Relaxed surfaces of PtTe2 (P-3m1)

Miller indices refer to the conventional cell with roughly a = 4.0 Å, c = 5.3 Å. A slab's termination, or an adsorbate's site, needn't be the most stable one. Unless it was free, the lattice is the bulk crystal's, which may come from another functional.

A (0001) slab with S added as an adsorbate (Pt6STe12), relaxed in RPBE with the first 9 atoms held:
19
Lattice="0 7.0016 0 -6.0636 3.5008 0 0 0 22.3422" pbc="T T F"
Te -2.021 1.167 4.064
Te -4.042 4.668 4.064
Te 0 4.668 4.064
Pt 0 0 5.462
Pt -2.021 3.501 5.462
Pt -4.042 7.002 5.462
Te -4.042 2.334 6.862
Te 0 2.334 6.862
Te -2.021 5.835 6.862
Te -1.903 1.118 12.96
Te -3.957 4.619 12.96
Te -5.962 8.091 12.96
Pt -1.942 3.455 14.376
Pt -3.918 6.956 14.377
Pt -5.962 10.418 14.377
Te -5.962 5.776 15.705
Te -3.941 2.275 15.774
Te -1.92 5.776 15.774
S -5.963 5.777 17.987

A (0001) slab with S added as an adsorbate (Pt6STe12), relaxed in RPBE with the first 9 atoms held:
19
Lattice="0 7.0016 0 -6.0636 3.5008 0 0 0 22.3422" pbc="T T F"
Te -2.021 1.167 4.064
Te -4.042 4.668 4.064
Te 0 4.668 4.064
Pt 0 0 5.462
Pt -2.021 3.501 5.462
Pt -4.042 7.002 5.462
Te -4.042 2.334 6.862
Te 0 2.334 6.862
Te -2.021 5.835 6.862
Te -1.904 1.099 12.785
Te -3.922 4.678 12.987
Te -6.012 8.059 12.987
Pt -1.987 3.362 14.327
Pt -6.02 3.475 14.279
Pt -3.904 7.041 14.327
Te -4.026 2.325 15.697
Te -0.119 2.186 15.839
Te -1.952 6.012 15.839
S -1.503 0.868 17.519
